Relaxed surfaces of YRh2 (P63/mmc)

Miller indices refer to the conventional cell with roughly a = 5.3 Å, c = 17.3 Å. A slab's termination, or an adsorbate's site, needn't be the most stable one. Unless it was free, the lattice is the bulk crystal's, which may come from another functional.

A (20-23) slab (80 Rh and 40 Y atoms), relaxed in r2SCAN with the first 48 atoms held:
120
Lattice="5.296 0 0 2.648 37.3682 0 0 0 25.8862" pbc="T T F"
Rh 2.648 4.698 10.941
Rh 3.972 23.382 10.941
Rh 6.62 23.382 10.941
Y 2.648 26.179 11.227
Y 5.296 30.824 11.422
Y 5.296 6.176 11.526
Rh 2.648 2.105 11.559
Y 2.648 35.381 11.582
Rh 1.305 9.013 11.84
Rh 3.991 9.013 11.84
Rh 5.296 27.709 11.809
Rh 2.648 11.307 11.914
Rh 1.324 13.618 12.007
Rh 3.972 13.618 12.007
Rh 2.648 32.302 12.007
Rh 5.296 15.929 12.1
Rh 1.343 18.222 12.175
Rh 3.953 18.222 12.175
Rh 5.296 36.894 12.205
Y 2.648 29.223 12.432
Y 2.648 21.06 12.488
Rh 5.296 25.13 12.456
Y 5.296 33.779 12.593
Y 5.296 1.056 12.788
Rh 1.324 3.853 13.073
Rh 3.972 3.853 13.073
Rh 5.296 22.538 13.073
Y 2.648 6.651 13.359
Y 5.296 11.296 13.554
Y 2.648 15.852 13.714
Rh 5.296 19.945 13.691
Y 2.648 24.015 13.659
Rh 5.296 8.181 13.941
Rh 3.953 26.853 13.972
Rh 6.639 26.853 13.972
Rh 5.296 29.146 14.046
Rh 2.648 12.773 14.139
Rh 3.972 31.457 14.139
Rh 6.62 31.457 14.139
Rh 2.648 33.768 14.233
Rh 5.296 17.366 14.338
Rh 3.991 36.062 14.307
Rh 6.601 36.062 14.307
Y 2.648 1.531 14.62
Rh 5.296 5.602 14.588
Y 2.648 9.695 14.564
Y 5.296 14.251 14.725
Y 2.648 18.896 14.92
Rh 5.296 34.056 7.808
Rh 5.296 12.845 7.922
Rh 1.321 15.246 7.888
Rh 3.975 15.246 7.888
Rh 2.648 17.529 7.995
Rh 4.009 19.912 8.043
Rh 6.583 19.912 8.043
Rh 5.296 1.687 8.233
Y 5.296 22.61 8.228
Y 5.296 31.156 8.276
Y 2.648 35.328 8.326
Rh 2.648 26.736 8.517
Y 2.648 2.649 8.552
Rh 1.283 5.554 8.917
Rh 4.013 5.554 8.917
Y 2.648 12.912 8.926
Rh 2.648 24.259 8.901
Y 5.296 8.258 9.051
Y 5.296 17.495 9.121
Y 5.296 25.936 9.26
Rh 2.648 21.644 9.447
Rh 2.648 9.918 9.699
Rh 3.979 28.652 9.748
Rh 6.613 28.652 9.748
Rh 2.648 30.869 9.811
Rh 3.972 33.156 9.922
Rh 6.62 33.156 9.922
Rh 5.296 14.502 9.959
Rh 5.296 35.451 10.009
Rh 1.283 0.33 10.07
Rh 4.013 0.33 10.07
Rh 2.648 19.011 10.095
Rh 2.648 7.28 10.313
Y 5.296 11.459 10.337
Y 5.296 3.272 10.387
Y 2.648 15.897 10.42
Y 5.296 20.476 10.64
Rh 5.296 3.014 15.185
Rh 3.999 21.662 15.229
Rh 6.593 21.662 15.229
Y 5.296 24.517 15.474
Y 2.648 29.076 15.589
Y 5.296 33.795 15.734
Rh 5.296 0.424 15.832
Y 2.648 4.438 15.759
Rh 1.358 7.38 16.085
Rh 3.938 7.38 16.085
Rh 5.296 9.642 16.13
Rh 2.648 26.138 16.114
Rh 1.314 11.897 16.258
Rh 3.982 11.897 16.258
Rh 5.296 30.561 16.278
Rh 2.648 14.183 16.354
Rh 1.331 16.419 16.403
Rh 3.965 16.419 16.403
Rh 2.648 35.113 16.469
Rh 2.648 23.434 16.631
Y 2.648 32.121 16.77
Y 5.296 19.109 16.887
Y 5.296 27.412 16.883
Y 5.296 36.92 17.137
Rh 1.355 2.177 17.23
Rh 3.941 2.177 17.23
Rh 2.648 20.801 17.241
Y 5.296 5.064 17.604
Rh 2.648 18.335 17.642
Y 2.648 9.533 17.662
Y 5.296 14.205 17.79
Rh 2.648 6.006 17.921
Y 5.296 22.459 17.912
Rh 4.001 25.088 18.068
Rh 6.591 25.088 18.068

A (11-22) slab (80 Rh and 40 Y atoms), relaxed in r2SCAN:
120
Lattice="9.173 0 0 0 18.1608 0 0 0 27.9645" pbc="T T F"
Rh 8.13 2.652 7.763
Rh -0.001 7.642 7.852
Rh 5.647 12.146 7.902
Y 0.036 17.943 8.145
Y 4.495 8.621 8.188
Y 0.535 4.956 8.374
Y 6.012 1.043 8.517
Rh 3.107 0.376 8.573
Rh 1.596 9.528 8.578
Y 7.695 10.127 8.628
Rh 6.743 16.451 8.877
Rh 1.48 2.375 9
Rh 2.289 7.092 9.043
Rh 6.972 7.216 8.999
Rh 3.132 11.578 9.022
Rh 2.289 16.228 9.008
Y 4.406 14.257 9.14
Y 7.724 13.467 9.27
Y 6.234 4.364 9.397
Rh 1.565 13.741 9.646
Rh 3.093 4.613 9.686
Rh 0.744 11.322 10.148
Rh 3.859 2.216 10.163
Rh 8.389 2.247 10.222
Rh 4.594 6.721 10.217
Rh 5.333 11.179 10.192
Rh 9.147 15.889 10.151
Y 0.004 7.934 10.661
Y 4.551 17.248 10.685
Rh 7.621 17.93 10.844
Rh 6.114 8.796 10.875
Y 1.525 0.302 11.031
Y 3.022 9.318 11.035
Rh 7.676 10.9 11.436
Rh 6.858 15.436 11.356
Rh 6.071 1.846 11.462
Rh 2.307 6.348 11.519
Rh 2.215 15.491 11.478
Rh 6.841 6.329 11.559
Y 1.36 3.565 11.747
Y 3.122 12.539 11.825
Rh 6.113 12.984 11.967
Rh 7.59 3.902 12.149
Y 9.169 13.531 12.2
Y 4.534 4.439 12.276
Rh 4.566 15.055 12.643
Rh 8.405 1.401 12.732
Rh 3.806 1.475 12.679
Rh 0.755 10.53 12.667
Rh 5.346 10.515 12.743
Rh 9.141 5.974 12.84
Y 4.593 7.475 13.235
Y 9.165 16.582 13.179
Rh 1.531 8.077 13.394
Rh 3.044 17.168 13.36
Y 7.655 8.576 13.522
Y 6.097 17.662 13.499
Rh 2.293 14.679 13.94
Rh 6.857 14.697 13.871
Rh 1.481 1.065 13.982
Rh 2.293 5.613 14.025
Rh 3.095 10.146 13.982
Rh 6.857 5.594 14.093
Y 7.655 11.715 14.443
Y 6.097 2.629 14.465
Rh 3.044 3.124 14.605
Rh 1.531 12.214 14.57
Y 4.593 12.816 14.73
Y 9.165 3.709 14.785
Rh 9.141 14.318 15.124
Rh 8.405 0.73 15.232
Rh 5.346 9.776 15.222
Rh 3.806 0.656 15.285
Rh 4.566 5.237 15.322
Rh 0.755 9.762 15.298
Y 4.534 15.852 15.688
Y 9.169 6.761 15.764
Rh 7.59 16.389 15.816
Rh 6.113 7.307 15.998
Y 3.122 7.752 16.139
Y 1.36 16.726 16.218
Rh 2.307 13.944 16.445
Rh 6.841 13.962 16.406
Rh 6.071 0.285 16.503
Rh 2.215 4.801 16.487
Rh 7.676 9.391 16.529
Rh 6.858 4.856 16.608
Y 1.525 1.828 16.933
Y 3.022 10.973 16.929
Rh 7.621 2.362 17.12
Rh 6.114 11.495 17.09
Y 4.551 3.043 17.279
Y 0.004 12.357 17.304
Rh 4.594 13.571 17.748
Rh 8.389 18.045 17.742
Rh 9.147 4.402 17.814
Rh 0.744 8.97 17.817
Rh 5.333 9.113 17.772
Rh 3.859 18.075 17.801
Rh 1.565 6.55 18.319
Rh 3.093 15.679 18.278
Y 6.234 15.927 18.568
Y 7.724 6.824 18.694
Y 4.406 6.034 18.824
Rh 3.132 8.713 18.943
Rh 2.289 13.199 18.922
Rh 2.289 4.063 18.957
Rh 6.972 13.076 18.966
Rh 1.48 17.916 18.965
Rh 6.743 3.84 19.087
Y 7.695 10.165 19.337
Y 6.012 1.087 19.448
Rh 3.107 1.754 19.392
Rh 1.596 10.763 19.386
Y 0.535 15.335 19.591
Y 0.036 2.348 19.82
Y 4.495 11.671 19.776
Rh 5.647 8.146 20.062
Rh -0.001 12.649 20.113
Rh 8.13 17.639 20.202

A (11-21) slab (64 Rh and 32 Y atoms), relaxed in r2SCAN with the first 39 atoms held:
96
Lattice="9.173 0 0 4.5865 17.5721 0 0 0 25.7523" pbc="T T F"
Rh 2.293 7.589 10.922
Rh 6.88 7.589 10.922
Rh 4.586 16.375 10.922
Y 4.586 0.374 11.162
Rh 7.644 0.961 11.251
Y 1.529 1.478 11.33
Rh 6.093 3.096 11.577
Rh 5.34 11.879 11.595
Rh 9.926 11.885 11.558
Y 1.529 4.714 11.823
Rh 7.644 5.231 11.902
Y 4.586 5.818 11.992
Rh 9.173 7.389 12.231
Rh 6.88 16.175 12.231
Rh 11.466 16.175 12.231
Y 4.586 8.961 12.471
Rh 10.702 9.547 12.56
Y 7.644 10.064 12.639
Rh 3.833 2.899 12.867
Rh 8.42 2.894 12.904
Rh 3.08 11.683 12.886
Y 7.644 13.301 13.132
Rh 10.702 13.818 13.211
Y 4.586 14.405 13.3
Rh 2.293 7.19 13.54
Rh 6.88 7.19 13.54
Rh 9.173 15.976 13.54
Y 4.586 17.547 13.779
Rh 3.058 0.562 13.869
Y 6.115 1.079 13.948
Rh 1.507 2.697 14.194
Rh 5.34 11.486 14.176
Rh 9.926 11.48 14.213
Y 6.115 4.315 14.441
Rh 3.058 4.832 14.52
Y 9.173 5.419 14.609
Rh 4.586 6.99 14.849
Rh 6.88 15.776 14.849
Rh 11.466 15.776 14.849
Rh 8.106 3.485 7.829
Rh 12.299 12.666 7.894
Y 7.764 13.674 8.041
Rh 10.647 14.629 8.258
Y 4.507 15.137 8.25
Rh 2.134 7.904 8.383
Rh 7.012 7.896 8.391
Y 9.32 0.989 8.516
Rh 9.131 16.71 8.517
Y 6.064 1.851 8.72
Rh 3.04 1.27 8.902
Rh 5.352 12.326 8.988
Rh 1.481 3.488 9.092
Y 6.038 5.236 9.116
Rh 10.02 12.302 9.083
Y 9.26 6.175 9.162
Rh 3.05 5.623 9.429
Rh 6.816 16.459 9.521
Y 9.064 9.423 9.592
Rh 11.505 16.664 9.57
Rh 4.594 7.746 9.652
Y 3.202 10.301 9.69
Rh 6.105 9.924 9.983
Rh 3.861 3.326 10.192
Rh 8.42 3.304 10.343
Rh 7.678 12.052 10.28
Y 12.226 13.588 10.597
Rh 6.109 14.203 10.628
Y 9.181 14.799 10.732
Y 9.203 8.576 15.011
Rh 6.101 9.159 15.103
Y 3.042 9.798 15.139
Rh 3.841 2.489 15.429
Rh 7.674 11.288 15.486
Rh 8.456 2.479 15.587
Rh 6.091 13.439 15.783
Y 12.361 13.08 16.069
Rh 4.59 15.628 16.124
Rh 2.346 6.704 16.203
Y 9.06 13.951 16.176
Rh 7.624 0.187 16.336
Rh 6.805 6.933 16.257
Y 9.255 17.206 16.61
Y 1.449 0.577 16.655
Rh 6.079 2.36 16.681
Rh 10.1 11.167 16.708
Rh 5.306 10.963 16.827
Rh 7.678 4.575 16.863
Y 1.497 3.969 17.056
Y 4.74 4.894 17.248
Rh 9.153 6.764 17.228
Rh 10.744 8.847 17.431
Rh 7.01 15.495 17.377
Rh 11.289 15.472 17.382
Y 4.472 8.331 17.524
Y 7.712 9.627 17.668
Rh 3.54 2.367 17.938
